Relaxed surfaces of NbBeCsSe4 (I-4)

Miller indices refer to the conventional cell with roughly a = 8.6 Å, c = 5.7 Å. A slab's termination, or an adsorbate's site, needn't be the most stable one. Unless it was free, the lattice is the bulk crystal's, which may come from another functional.

A (100) slab (4 Be, 4 Cs, 4 Nb and 16 Se atoms), relaxed in r2SCAN:
28
Lattice="5.6702 0 0 0 8.7991 0 0 0 32.8268" pbc="T T F"
Se 4.139 7.885 8.164
Se 1.515 1.626 8.882
Be 2.837 8.784 9.792
Nb 5.668 8.79 9.758
Cs 4.272 4.405 9.963
Se 1.5 7.147 10.668
Se 4.168 0.885 11.412
Se 1.328 3.496 12.617
Se 4.346 6.035 13.34
Nb 2.834 4.409 14.248
Be 5.669 4.403 14.241
Cs 1.419 8.792 14.153
Se 4.344 2.78 15.149
Se 1.319 5.315 15.867
Se 4.154 7.884 16.96
Se 1.509 1.619 17.677
Be 2.834 8.796 18.586
Nb 5.669 8.79 18.579
Cs 4.254 4.406 18.674
Se 1.511 7.164 19.487
Se 4.163 0.904 20.21
Se 1.333 3.514 21.415
Se 4.335 6.052 22.159
Cs 1.437 8.794 22.864
Be 0.002 4.414 23.035
Nb 2.833 4.409 23.069
Se 4.351 2.773 23.945
Se 1.304 5.313 24.663

A (130) slab (8 Be, 8 Cs, 8 Nb and 32 Se atoms), relaxed in r2SCAN with the first 18 atoms held:
56
Lattice="11.3405 0 0 2.8351 13.9126 0 0 0 27.5101" pbc="T T F"
Nb 0 0 12.364
Be 2.835 0 12.364
Nb 5.67 0 12.364
Be 8.505 0 12.364
Se 1.511 1.376 13.617
Se 7.182 1.376 13.617
Se 6.994 12.66 13.74
Se 12.664 12.66 13.74
Se 6.994 6.818 13.77
Se 12.664 6.818 13.77
Cs 4.253 9.739 13.755
Cs 9.923 9.739 13.755
Se 4.347 4.189 13.893
Se 10.017 4.189 13.893
Nb 2.835 5.565 15.146
Be 5.67 5.565 15.146
Nb 8.505 5.565 15.146
Be 11.34 5.565 15.146
Se 7.194 6.903 8.299
Se 9.919 9.44 8.256
Se 4.067 9.461 8.251
Se 1.538 6.744 8.408
Cs 12.757 12.096 8.591
Be 2.846 8.14 9.644
Nb 11.342 8.11 9.633
Be 8.501 8.234 9.589
Nb 5.677 8.259 9.557
Se 7.188 9.634 10.807
Se 9.831 1.236 10.945
Se 4.161 1.269 10.998
Se 9.772 6.897 10.978
Se 4.24 6.952 10.992
Se 12.84 9.447 10.969
Cs 1.451 4.206 11.144
Cs 7.027 4.252 11.092
Se 4.34 12.53 11.127
Se 10.026 12.535 11.128
Cs 4.231 1.306 16.423
Cs 9.908 1.367 16.361
Se 4.34 6.948 16.384
Se 10.026 6.942 16.382
Se 6.997 4.297 16.511
Se 12.846 10.029 16.541
Se 4.244 12.532 16.521
Se 9.775 12.57 16.525
Se 1.325 4.328 16.566
Se 7.186 9.842 16.703
Be 8.503 11.239 17.92
Be 2.849 11.341 17.866
Nb 11.346 11.363 17.876
Nb 5.679 11.22 17.955
Cs 12.76 7.381 18.92
Se 12.877 12.736 19.098
Se 7.201 12.572 19.211
Se 4.069 10.022 19.262
Se 9.923 10.032 19.252

A (110) slab (6 Be, 6 Cs, 6 Nb and 24 Se atoms), relaxed in r2SCAN with the first 20 atoms held:
42
Lattice="6.8374 0 0 2.1351 10.3196 0 0 0 35.0458" pbc="T T F"
Se 5.751 1.166 13.092
Se 3.4 6.326 13.092
Cs 2.243 2.58 14.412
Cs 6.729 7.74 14.412
Se 5.495 4.165 15.731
Se 3.144 9.325 15.731
Se 4.658 0.462 17.018
Se 2.307 5.621 17.018
Be 0 0 17.523
Nb 5.662 2.58 17.523
Be 4.486 5.16 17.523
Nb 3.311 7.74 17.523
Se 1.081 1.947 18.028
Se 5.568 7.107 18.028
Se 4.575 3.746 19.314
Se 2.224 8.906 19.314
Cs 3.419 0 20.634
Cs 1.068 5.16 20.634
Se 6.67 1.585 21.953
Se 4.319 6.745 21.953
Cs 5.631 10.304 8.704
Se 6.76 1.579 9.521
Se 4.355 6.826 9.533
Se 3.54 3.052 10.763
Se 7.989 8.228 10.814
Nb 0.034 0.007 11.34
Be 5.702 2.619 11.301
Nb 4.509 5.186 11.279
Be 3.327 7.74 11.33
Se 6.755 4.556 11.813
Se 4.391 9.68 11.965
Se 7.993 8.221 23.107
Se 3.435 3.027 23.192
Nb 0.005 0.006 23.732
Be 5.595 2.549 23.744
Nb 4.416 5.131 23.737
Be 3.306 7.75 23.715
Se 4.389 9.677 24.249
Se 6.661 4.501 24.272
Se 5.678 1.098 25.51
Se 3.327 6.345 25.524
Cs 6.686 7.699 26.34

A (310) slab (4 Be, 4 Cs, 4 Nb and 16 Se atoms), relaxed in r2SCAN with the first 11 atoms held:
28
Lattice="5.6702 0 0 2.8351 13.9126 0 0 0 28.3843" pbc="T T F"
Se 7.182 10.176 12.452
Be 2.835 8.348 12.801
Nb 5.67 8.348 12.801
Se 1.511 6.519 13.15
Se 1.324 2.433 13.755
Cs 4.253 12.521 14.192
Se 4.159 8.697 14.629
Se 4.347 4.611 15.234
Nb 2.835 2.783 15.583
Be 5.67 2.783 15.583
Se 4.347 0.954 15.933
Se 4.174 0.014 8.42
Se 1.535 2.097 9.988
Nb 5.702 0.22 10.216
Be 2.87 0.24 10.254
Se 4.39 12.308 10.445
Se 4.155 8.012 10.993
Cs 4.311 4.179 11.33
Se 4.207 0.453 12.108
Cs 1.438 7.042 16.678
Se 6.983 10.751 16.747
Se 1.333 3.139 17.453
Se 4.319 12.867 18.226
Nb 2.823 11.014 18.584
Be 5.664 11.034 18.575
Se 4.339 9.184 18.869
Cs 4.269 1.071 19.396
Se 6.969 11.365 20.403
